Relaxed structures from a DFT study of the C54 TiSi2(001) / rock-salt TiN(001) junction

They can include metastable forms and reference structures, such as a clean host or a free molecule. Learned potentials proposed many of the starting structures, and made any amorphous part.

The stack (N75Si70Ti110), relaxed in r2SCAN under constraints:
255
Lattice="12.4549 0 0 6.0339 10.9172 0 0 0 33" pbc="T T F"
Ti 6.227 0 6.505
Si 8.921 0.524 6.5
Si 11.513 1.035 6.5
Ti 1.752 1.56 6.505
Si 4.445 2.084 6.5
Si 7.038 2.595 6.5
Ti 9.731 3.119 6.505
Si 12.424 3.643 6.5
Si 2.562 4.155 6.5
Ti 5.255 4.679 6.505
Si 7.948 5.203 6.5
Si 10.541 5.714 6.5
Ti 13.234 6.238 6.505
Si 15.927 6.763 6.5
Si 6.065 7.274 6.5
Ti 8.758 7.798 6.505
Si 11.451 8.322 6.5
Si 14.044 8.833 6.5
Ti 16.737 9.358 6.505
Si 6.975 9.882 6.5
Si 9.568 10.393 6.5
Ti 0 0 8.627
Si 2.693 0.524 8.632
Si 5.286 1.035 8.632
Ti 7.979 1.56 8.627
Si 10.672 2.084 8.632
Si 13.265 2.595 8.632
Ti 3.503 3.119 8.627
Si 6.196 3.643 8.632
Si 8.789 4.155 8.632
Ti 11.482 4.679 8.627
Si 14.175 5.203 8.632
Si 4.313 5.714 8.632
Ti 7.006 6.238 8.627
Si 9.7 6.763 8.632
Si 12.292 7.274 8.632
Ti 14.986 7.798 8.627
Si 5.224 8.322 8.632
Si 7.817 8.833 8.632
Ti 10.51 9.358 8.627
Si 13.203 9.882 8.632
Si 15.796 10.393 8.632
Si 10.017 8.056 10.74
Si 10.946 10.7 10.744
Si 7.528 0.257 10.796
Si 12.929 1.297 10.817
Si 3.049 1.794 10.753
Ti 5.753 2.349 10.834
Si 8.482 2.839 10.802
Si 11.035 3.357 10.762
Ti 13.72 3.9 10.775
Si 3.991 4.419 10.757
Si 6.551 4.954 10.785
Ti 9.23 5.456 10.759
Si 11.937 5.972 10.752
Si 14.515 6.489 10.76
Ti 4.746 7.034 10.787
Si 7.434 7.555 10.824
Ti 12.74 8.575 10.76
Si 15.453 9.111 10.808
Ti 8.261 10.138 10.791
Ti 10.24 0.765 10.852
Si 5.562 9.626 10.899
Si 2.413 2.96 12.776
Si 10.118 4.381 12.829
Si 5.562 5.923 12.84
Ti 10.998 7.023 12.848
Si 11.714 9.565 12.772
Si 1.272 0.158 12.945
Ti 4.015 0.79 12.928
Si 6.742 1.342 12.945
Ti 7.479 3.899 12.917
Si 12.756 4.942 12.906
Ti 15.456 5.463 12.885
Si 8.453 6.5 12.902
Si 13.657 7.509 12.891
Si 9.216 9.049 12.898
Si 9.303 1.781 12.962
Ti 12.012 2.351 12.972
Si 4.805 3.431 13.032
Si 16.284 8.061 12.973
Ti 14.473 10.151 12.957
Ti 6.536 8.546 13.073
Si 17.192 10.64 13.188
Si 1.767 1.975 14.743
Si 6.943 6.37 14.677
Si 5.836 0.02 14.757
Si 6.214 2.915 14.941
Si 10.208 2.886 14.872
Si 10.514 5.626 14.874
Si 11.378 8.459 14.906
Si 13.848 8.735 14.949
Si 9.008 10.361 14.872
Si 15.681 6.811 14.998
Si 12.518 3.789 15.054
Si 2.542 4.354 15.154
Ti 12.935 6.337 15.151
Ti 8.936 7.738 15.323
Ti 16.31 9.265 15.308
Ti 8.053 1.399 15.352
Ti 5.082 4.987 15.4
Ti 6.503 10.838 15.39
Ti 8.362 4.493 15.546
Si 6.253 8.343 15.83
Si 10.57 0.748 15.91
N 9.176 7.459 17.447
N 0.963 0.132 17.528
N 7.682 1.509 17.496
Ti 6.469 3.269 17.49
N 8.39 4.497 17.511
N 5.402 5.161 17.469
Ti 10.369 5.637 17.547
Ti 7.267 6.297 17.453
N 12.199 6.647 17.46
Ti 4.321 7.017 17.503
N 15.841 8.875 17.521
Ti 8.204 9.356 17.549
Ti 5.763 0.437 17.596
Ti 2.864 1.229 17.609
Ti 12.441 2.018 17.557
N 4.662 2.239 17.597
Ti 9.524 2.7 17.6
Ti 3.555 4.061 17.647
Ti 13.219 4.779 17.596
Ti 13.995 7.753 17.589
Ti 11.091 8.519 17.589
N 12.899 9.566 17.65
N 10.003 10.327 17.617
Ti 14.673 10.565 17.646
N 10.55 0.864 17.736
N 1.79 2.99 17.671
N 11.325 3.793 17.672
N 15.023 5.939 17.718
N 6.244 8.124 17.657
Ti 17.651 9.948 17.72
Ti 1 0.104 19.645
Ti 7.639 1.579 19.613
N 6.556 3.387 19.64
Ti 8.391 4.502 19.582
Ti 5.482 5.202 19.576
N 10.25 5.591 19.642
N 7.336 6.296 19.625
Ti 12.121 6.651 19.641
Ti 9.179 7.411 19.56
N 5.791 0.476 19.665
Ti 10.554 0.872 19.722
N 2.861 1.202 19.667
N 12.403 1.94 19.68
Ti 4.727 2.298 19.684
N 9.465 2.68 19.684
Ti 1.785 3.036 19.723
Ti 11.302 3.751 19.691
N 3.645 4.109 19.707
N 13.175 4.849 19.7
Ti 15.04 5.938 19.709
N 4.426 7.014 19.672
N 13.959 7.751 19.684
Ti 6.283 8.09 19.674
N 11.039 8.474 19.66
Ti 15.831 8.831 19.661
N 8.125 9.217 19.661
Ti 12.867 9.563 19.714
N 17.654 9.938 19.745
Ti 9.98 10.299 19.705
N 14.729 10.66 19.69
N 1.017 0.115 21.785
Ti 5.785 0.482 21.787
N 10.546 0.848 21.804
Ti 2.862 1.2 21.794
N 7.627 1.571 21.77
Ti 12.406 1.94 21.825
N 4.714 2.295 21.795
Ti 9.46 2.677 21.802
N 1.793 3.022 21.812
Ti 6.562 3.396 21.793
N 11.325 3.763 21.798
Ti 3.648 4.113 21.796
N 8.404 4.487 21.762
Ti 13.169 4.851 21.808
N 5.494 5.206 21.761
Ti 10.247 5.586 21.775
N 15.026 5.936 21.808
Ti 7.346 6.291 21.804
N 12.103 6.664 21.781
Ti 4.424 7.019 21.815
N 9.185 7.393 21.756
Ti 13.951 7.755 21.801
N 6.275 8.111 21.778
Ti 11.035 8.475 21.773
N 15.806 8.841 21.789
Ti 8.13 9.207 21.795
N 12.883 9.572 21.804
Ti 17.66 9.935 21.801
N 9.969 10.303 21.798
Ti 14.725 10.661 21.801
Ti 1.014 0.114 23.902
N 5.781 0.478 23.902
Ti 10.549 0.842 23.902
N 2.862 1.206 23.902
Ti 7.63 1.569 23.902
N 12.398 1.933 23.902
Ti 4.711 2.297 23.902
N 9.479 2.661 23.902
Ti 1.792 3.025 23.902
N 6.56 3.389 23.902
Ti 11.328 3.753 23.902
N 3.641 4.117 23.902
Ti 8.409 4.481 23.902
N 13.177 4.845 23.902
Ti 5.49 5.208 23.902
N 10.258 5.572 23.902
Ti 15.026 5.936 23.902
N 7.339 6.3 23.902
Ti 12.107 6.664 23.902
N 4.42 7.028 23.902
Ti 9.188 7.392 23.902
N 13.956 7.756 23.902
Ti 6.269 8.12 23.902
N 11.037 8.484 23.902
Ti 15.805 8.848 23.902
N 8.118 9.211 23.902
Ti 12.886 9.575 23.902
N 17.653 9.939 23.902
Ti 9.966 10.303 23.902
N 14.734 10.667 23.902
N 1.014 0.114 26.013
Ti 5.781 0.478 26.013
N 10.549 0.842 26.013
Ti 2.862 1.206 26.013
N 7.63 1.569 26.013
Ti 12.398 1.933 26.013
N 4.711 2.297 26.013
Ti 9.479 2.661 26.013
N 1.792 3.025 26.013
Ti 6.56 3.389 26.013
N 11.328 3.753 26.013
Ti 3.641 4.117 26.013
N 8.409 4.481 26.013
Ti 13.177 4.845 26.013
N 5.49 5.208 26.013
Ti 10.258 5.572 26.013
N 15.026 5.936 26.013
Ti 7.339 6.3 26.013
N 12.107 6.664 26.013
Ti 4.42 7.028 26.013
N 9.188 7.392 26.013
Ti 13.956 7.756 26.013
N 6.269 8.12 26.013
Ti 11.037 8.484 26.013
N 15.805 8.848 26.013
Ti 8.118 9.211 26.013
N 12.886 9.575 26.013
Ti 17.653 9.939 26.013
N 9.966 10.303 26.013
Ti 14.734 10.667 26.013

The stack (N75Si70Ti110), relaxed in r2SCAN under constraints:
255
Lattice="12.4549 0 0 6.0339 10.9172 0 0 0 33" pbc="T T F"
Ti 6.227 0 6.505
Si 8.921 0.524 6.5
Si 11.513 1.035 6.5
Ti 1.752 1.56 6.505
Si 4.445 2.084 6.5
Si 7.038 2.595 6.5
Ti 9.731 3.119 6.505
Si 12.424 3.643 6.5
Si 2.562 4.155 6.5
Ti 5.255 4.679 6.505
Si 7.948 5.203 6.5
Si 10.541 5.714 6.5
Ti 13.234 6.238 6.505
Si 15.927 6.763 6.5
Si 6.065 7.274 6.5
Ti 8.758 7.798 6.505
Si 11.451 8.322 6.5
Si 14.044 8.833 6.5
Ti 16.737 9.358 6.505
Si 6.975 9.882 6.5
Si 9.568 10.393 6.5
Ti 0 0 8.627
Si 2.693 0.524 8.632
Si 5.286 1.035 8.632
Ti 7.979 1.56 8.627
Si 10.672 2.084 8.632
Si 13.265 2.595 8.632
Ti 3.503 3.119 8.627
Si 6.196 3.643 8.632
Si 8.789 4.155 8.632
Ti 11.482 4.679 8.627
Si 14.175 5.203 8.632
Si 4.313 5.714 8.632
Ti 7.006 6.238 8.627
Si 9.7 6.763 8.632
Si 12.292 7.274 8.632
Ti 14.986 7.798 8.627
Si 5.224 8.322 8.632
Si 7.817 8.833 8.632
Ti 10.51 9.358 8.627
Si 13.203 9.882 8.632
Si 15.796 10.393 8.632
Si 10.021 8.054 10.74
Si 10.95 10.697 10.745
Si 7.53 0.256 10.796
Si 12.932 1.297 10.816
Si 3.052 1.793 10.753
Ti 5.756 2.348 10.835
Si 8.484 2.838 10.801
Si 11.038 3.356 10.761
Ti 13.724 3.899 10.775
Si 3.994 4.418 10.756
Si 6.555 4.952 10.786
Ti 9.232 5.455 10.759
Si 11.941 5.971 10.752
Si 14.52 6.488 10.76
Ti 4.749 7.034 10.787
Si 7.439 7.553 10.825
Ti 12.743 8.574 10.76
Si 15.456 9.111 10.807
Ti 8.264 10.138 10.792
Ti 10.243 0.765 10.852
Si 5.565 9.625 10.899
Si 2.419 2.961 12.777
Si 10.126 4.383 12.826
Si 5.567 5.924 12.84
Ti 11.003 7.023 12.848
Si 11.721 9.566 12.776
Si 1.275 0.161 12.945
Ti 4.018 0.79 12.927
Si 6.745 1.341 12.946
Ti 7.484 3.898 12.918
Si 12.761 4.941 12.906
Ti 15.46 5.464 12.884
Si 8.458 6.494 12.909
Si 13.664 7.509 12.888
Si 9.222 9.047 12.897
Si 9.304 1.78 12.96
Ti 12.013 2.351 12.972
Si 4.81 3.433 13.032
Si 16.289 8.064 12.973
Ti 14.477 10.151 12.957
Ti 6.539 8.549 13.074
Si 17.195 10.641 13.188
Si 1.769 1.978 14.745
Si 6.941 6.377 14.681
Si 5.83 0.028 14.76
Si 6.216 2.92 14.942
Si 10.205 2.893 14.868
Si 10.519 5.629 14.877
Si 11.384 8.457 14.908
Si 13.85 8.733 14.947
Si 9 10.365 14.866
Si 15.684 6.815 14.996
Si 12.517 3.787 15.056
Ti 12.945 6.334 15.142
Si 2.541 4.36 15.154
Ti 8.936 7.741 15.322
Ti 16.31 9.268 15.308
Ti 8.053 1.403 15.352
Ti 5.082 4.991 15.402
Ti 6.502 10.842 15.391
Ti 8.362 4.5 15.547
Si 6.254 8.348 15.832
Si 10.569 0.754 15.91
N 9.175 7.464 17.449
N 0.962 0.137 17.529
N 7.681 1.514 17.497
Ti 6.469 3.273 17.491
N 8.388 4.502 17.512
N 5.4 5.166 17.47
Ti 10.368 5.644 17.549
Ti 7.266 6.304 17.453
N 12.195 6.652 17.465
Ti 4.318 7.022 17.505
N 15.839 8.879 17.522
Ti 5.762 0.441 17.597
Ti 2.864 1.234 17.611
Ti 12.44 2.023 17.555
N 4.661 2.245 17.598
Ti 9.523 2.705 17.599
Ti 3.553 4.066 17.648
Ti 13.217 4.784 17.598
Ti 13.988 7.757 17.595
Ti 11.088 8.525 17.592
Ti 8.203 9.36 17.551
N 10 10.332 17.618
Ti 14.672 10.57 17.647
N 10.548 0.868 17.736
N 1.788 2.996 17.672
N 11.323 3.799 17.674
N 15.02 5.945 17.718
N 6.242 8.129 17.659
N 12.897 9.571 17.651
Ti 17.65 9.953 17.721
Ti 0.998 0.11 19.647
Ti 7.638 1.585 19.615
N 6.554 3.392 19.641
Ti 8.39 4.507 19.584
Ti 5.48 5.207 19.576
N 10.248 5.596 19.644
N 7.334 6.302 19.627
Ti 12.117 6.656 19.645
Ti 9.176 7.416 19.562
N 5.789 0.482 19.667
Ti 10.553 0.878 19.723
N 2.859 1.208 19.668
N 12.401 1.946 19.681
Ti 4.725 2.304 19.686
N 9.463 2.685 19.685
Ti 1.782 3.041 19.725
Ti 11.299 3.755 19.693
N 3.643 4.115 19.708
N 13.173 4.855 19.701
Ti 15.039 5.942 19.711
N 4.424 7.019 19.673
N 13.957 7.757 19.686
Ti 6.281 8.094 19.675
N 11.037 8.48 19.663
Ti 15.83 8.837 19.663
N 8.123 9.222 19.663
Ti 12.864 9.569 19.716
N 17.653 9.943 19.746
Ti 9.978 10.305 19.707
N 14.727 10.665 19.691
N 1.015 0.121 21.786
Ti 5.783 0.487 21.788
N 10.544 0.853 21.805
Ti 2.86 1.206 21.796
N 7.625 1.576 21.771
Ti 12.403 1.945 21.827
N 4.712 2.3 21.797
Ti 9.458 2.683 21.803
N 1.791 3.028 21.813
Ti 6.56 3.401 21.794
N 11.323 3.768 21.799
Ti 3.647 4.119 21.798
N 8.402 4.493 21.764
Ti 13.168 4.856 21.809
N 5.492 5.212 21.763
Ti 10.245 5.591 21.776
N 15.024 5.941 21.809
Ti 7.344 6.296 21.806
N 12.101 6.669 21.784
Ti 4.422 7.024 21.817
N 9.183 7.398 21.758
Ti 13.949 7.761 21.801
N 6.273 8.117 21.78
Ti 11.033 8.481 21.775
N 15.804 8.847 21.791
Ti 8.128 9.213 21.796
N 12.881 9.578 21.806
Ti 17.658 9.941 21.803
N 9.967 10.308 21.8
Ti 14.723 10.667 21.802
Ti 1.011 0.119 23.904
N 5.779 0.483 23.904
Ti 10.547 0.847 23.904
N 2.86 1.211 23.904
Ti 7.628 1.575 23.904
N 12.396 1.939 23.904
Ti 4.709 2.303 23.904
N 9.477 2.667 23.904
Ti 1.79 3.031 23.904
N 6.558 3.394 23.904
Ti 11.326 3.758 23.904
N 3.639 4.122 23.904
Ti 8.407 4.486 23.904
N 13.175 4.85 23.904
Ti 5.488 5.214 23.904
N 10.256 5.578 23.904
Ti 15.023 5.942 23.904
N 7.336 6.306 23.904
Ti 12.104 6.67 23.904
N 4.417 7.034 23.904
Ti 9.185 7.397 23.904
N 13.953 7.761 23.904
Ti 6.266 8.125 23.904
N 11.034 8.489 23.904
Ti 15.802 8.853 23.904
N 8.115 9.217 23.904
Ti 12.883 9.581 23.904
N 17.651 9.945 23.904
Ti 9.964 10.309 23.904
N 14.732 10.673 23.904
N 1.011 0.119 26.015
Ti 5.779 0.483 26.015
N 10.547 0.847 26.015
Ti 2.86 1.211 26.015
N 7.628 1.575 26.015
Ti 12.396 1.939 26.015
N 4.709 2.303 26.015
Ti 9.477 2.667 26.015
N 1.79 3.031 26.015
Ti 6.558 3.394 26.015
N 11.326 3.758 26.015
Ti 3.639 4.122 26.015
N 8.407 4.486 26.015
Ti 13.175 4.85 26.015
N 5.488 5.214 26.015
Ti 10.256 5.578 26.015
N 15.023 5.942 26.015
Ti 7.336 6.306 26.015
N 12.104 6.67 26.015
Ti 4.417 7.034 26.015
N 9.185 7.397 26.015
Ti 13.953 7.761 26.015
N 6.266 8.125 26.015
Ti 11.034 8.489 26.015
N 15.802 8.853 26.015
Ti 8.115 9.217 26.015
N 12.883 9.581 26.015
Ti 17.651 9.945 26.015
N 9.964 10.309 26.015
Ti 14.732 10.673 26.015

The stack (N75Si70Ti110), relaxed in r2SCAN under constraints:
255
Lattice="12.4549 0 0 6.0339 10.9172 0 0 0 33" pbc="T T F"
Ti 6.227 0 6.505
Si 8.921 0.524 6.5
Si 11.513 1.035 6.5
Ti 1.752 1.56 6.505
Si 4.445 2.084 6.5
Si 7.038 2.595 6.5
Ti 9.731 3.119 6.505
Si 12.424 3.643 6.5
Si 2.562 4.155 6.5
Ti 5.255 4.679 6.505
Si 7.948 5.203 6.5
Si 10.541 5.714 6.5
Ti 13.234 6.238 6.505
Si 15.927 6.763 6.5
Si 6.065 7.274 6.5
Ti 8.758 7.798 6.505
Si 11.451 8.322 6.5
Si 14.044 8.833 6.5
Ti 16.737 9.358 6.505
Si 6.975 9.882 6.5
Si 9.568 10.393 6.5
Ti 0 0 8.627
Si 2.693 0.524 8.632
Si 5.286 1.035 8.632
Ti 7.979 1.56 8.627
Si 10.672 2.084 8.632
Si 13.265 2.595 8.632
Ti 3.503 3.119 8.627
Si 6.196 3.643 8.632
Si 8.789 4.155 8.632
Ti 11.482 4.679 8.627
Si 14.175 5.203 8.632
Si 4.313 5.714 8.632
Ti 7.006 6.238 8.627
Si 9.7 6.763 8.632
Si 12.292 7.274 8.632
Ti 14.986 7.798 8.627
Si 5.224 8.322 8.632
Si 7.817 8.833 8.632
Ti 10.51 9.358 8.627
Si 13.203 9.882 8.632
Si 15.796 10.393 8.632
Si 11.035 3.375 10.732
Si 10.053 8.03 10.719
Si 7.53 0.252 10.79
Si 12.944 1.273 10.767
Si 3.043 1.83 10.81
Ti 5.742 2.345 10.824
Si 8.474 2.835 10.793
Ti 13.723 3.891 10.822
Si 3.935 4.417 10.766
Si 6.528 4.967 10.776
Ti 9.231 5.455 10.76
Si 11.966 5.952 10.792
Si 14.515 6.485 10.784
Ti 4.751 7.036 10.791
Si 7.451 7.556 10.83
Ti 12.753 8.575 10.755
Si 15.469 9.106 10.809
Ti 8.273 10.129 10.774
Si 10.93 10.715 10.756
Ti 10.249 0.762 10.85
Si 5.583 9.619 10.9
Si 11.743 9.589 12.748
Si 10.094 4.328 12.828
Si 1.322 0.269 12.878
Si 6.78 1.366 12.922
Ti 11.946 2.32 12.853
Si 4.857 3.496 12.893
Ti 7.461 3.922 12.885
Ti 15.434 5.44 12.919
Si 5.577 5.976 12.871
Si 8.479 6.488 12.899
Ti 11.02 7.043 12.852
Si 13.663 7.529 12.903
Si 9.274 8.997 12.851
Ti 3.971 0.778 12.998
Si 9.313 1.789 12.97
Si 2.072 2.743 12.961
Si 12.722 4.901 13.038
Si 16.301 8.064 12.977
Ti 14.489 10.165 12.953
Ti 6.599 8.575 13.105
Si 17.224 10.642 13.163
Si 5.953 0.03 14.737
Si 7 6.371 14.702
Si 3.717 2.661 14.855
Si 10.363 2.832 14.88
Si 6.424 2.962 14.95
Si 10.667 5.484 14.854
Si 11.427 8.555 14.881
Si 8.735 10.011 14.855
Si 15.78 6.801 15.014
Si 13.939 8.772 14.961
Si 12.853 2.783 15.09
Si 14.646 4.549 15.205
Ti 0.513 0.122 15.332
Ti 5.115 4.909 15.337
Ti 12.868 6.493 15.269
Ti 16.42 9.25 15.312
Ti 8.152 1.371 15.374
Ti 9.171 7.538 15.369
Ti 8.511 4.463 15.514
Si 6.434 8.474 15.765
Si 10.609 0.713 15.926
N 5.548 5.142 17.443
N 12.374 6.633 17.44
N 9.343 7.415 17.442
N 1.128 0.159 17.501
N 7.832 1.495 17.501
Ti 6.63 3.262 17.492
N 8.551 4.471 17.491
Ti 10.554 5.579 17.49
Ti 7.425 6.258 17.464
Ti 4.491 7.001 17.474
Ti 14.19 7.744 17.548
N 16.016 8.869 17.512
Ti 8.343 9.354 17.486
Ti 5.919 0.419 17.58
Ti 3.052 1.215 17.614
Ti 12.61 2.001 17.579
N 4.855 2.219 17.627
Ti 9.679 2.684 17.59
Ti 3.699 4.034 17.594
Ti 13.402 4.766 17.577
N 6.419 8.119 17.574
Ti 11.261 8.508 17.565
N 13.055 9.552 17.641
N 10.157 10.319 17.59
N 10.696 0.857 17.736
N 1.956 2.963 17.689
N 11.502 3.778 17.662
N 15.196 5.928 17.727
Ti 17.822 9.963 17.69
Ti 14.827 10.55 17.651
Ti 9.345 7.39 19.534
Ti 1.168 0.088 19.632
Ti 7.805 1.558 19.609
N 6.724 3.373 19.629
Ti 8.556 4.486 19.566
Ti 5.639 5.185 19.554
N 10.42 5.576 19.62
N 7.498 6.281 19.602
Ti 12.291 6.642 19.598
N 4.597 7.003 19.648
Ti 6.455 8.087 19.633
N 11.2 8.454 19.635
Ti 15.994 8.816 19.642
N 8.29 9.199 19.638
N 5.953 0.457 19.657
Ti 10.724 0.852 19.723
N 3.028 1.184 19.657
N 12.566 1.928 19.705
Ti 4.895 2.281 19.689
N 9.631 2.665 19.674
Ti 1.952 3.02 19.718
Ti 11.472 3.74 19.678
N 3.813 4.094 19.684
N 13.344 4.836 19.686
Ti 15.213 5.921 19.695
N 14.126 7.736 19.668
Ti 13.032 9.546 19.707
N 17.819 9.922 19.723
Ti 10.136 10.269 19.683
N 14.894 10.643 19.687
N 8.572 4.472 21.746
N 5.662 5.19 21.743
N 9.353 7.374 21.737
N 1.186 0.097 21.771
Ti 5.953 0.462 21.783
N 10.713 0.829 21.795
Ti 3.032 1.179 21.782
N 7.794 1.555 21.76
Ti 12.574 1.924 21.814
N 4.882 2.279 21.786
Ti 9.629 2.662 21.788
N 1.964 3.006 21.801
Ti 6.731 3.379 21.779
N 11.494 3.748 21.786
Ti 3.82 4.1 21.798
Ti 13.338 4.839 21.8
Ti 10.413 5.571 21.777
N 15.196 5.92 21.793
Ti 7.513 6.278 21.773
N 12.271 6.647 21.757
Ti 4.596 7.003 21.799
Ti 14.12 7.739 21.795
N 6.442 8.095 21.753
Ti 11.199 8.457 21.754
N 15.975 8.824 21.772
Ti 8.295 9.184 21.782
N 13.049 9.552 21.791
Ti 17.831 9.915 21.785
N 10.135 10.282 21.782
Ti 14.89 10.642 21.786
Ti 1.182 0.095 23.888
N 5.95 0.459 23.888
Ti 10.717 0.823 23.888
N 3.03 1.187 23.888
Ti 7.798 1.551 23.888
N 12.566 1.915 23.888
Ti 4.879 2.278 23.888
N 9.647 2.642 23.888
Ti 1.96 3.006 23.888
N 6.728 3.37 23.888
Ti 11.496 3.734 23.888
N 3.809 4.098 23.888
Ti 8.577 4.462 23.888
N 13.345 4.826 23.888
Ti 5.658 5.19 23.888
N 10.426 5.554 23.888
Ti 15.194 5.918 23.888
N 7.507 6.281 23.888
Ti 12.275 6.645 23.888
N 4.588 7.009 23.888
Ti 9.356 7.373 23.888
N 14.124 7.737 23.888
Ti 6.437 8.101 23.888
N 11.205 8.465 23.888
Ti 15.973 8.829 23.888
N 8.286 9.193 23.888
Ti 13.054 9.557 23.888
N 17.822 9.921 23.888
Ti 10.135 10.284 23.888
N 14.902 10.648 23.888
N 1.182 0.095 25.998
Ti 5.95 0.459 25.998
N 10.717 0.823 25.998
Ti 3.03 1.187 25.998
N 7.798 1.551 25.998
Ti 12.566 1.915 25.998
N 4.879 2.278 25.998
Ti 9.647 2.642 25.998
N 1.96 3.006 25.998
Ti 6.728 3.37 25.998
N 11.496 3.734 25.998
Ti 3.809 4.098 25.998
N 8.577 4.462 25.998
Ti 13.345 4.826 25.998
N 5.658 5.19 25.998
Ti 10.426 5.554 25.998
N 15.194 5.918 25.998
Ti 7.507 6.281 25.998
N 12.275 6.645 25.998
Ti 4.588 7.009 25.998
N 9.356 7.373 25.998
Ti 14.124 7.737 25.998
N 6.437 8.101 25.998
Ti 11.205 8.465 25.998
N 15.973 8.829 25.998
Ti 8.286 9.193 25.998
N 13.054 9.557 25.998
Ti 17.822 9.921 25.998
N 10.135 10.284 25.998
Ti 14.902 10.648 25.998
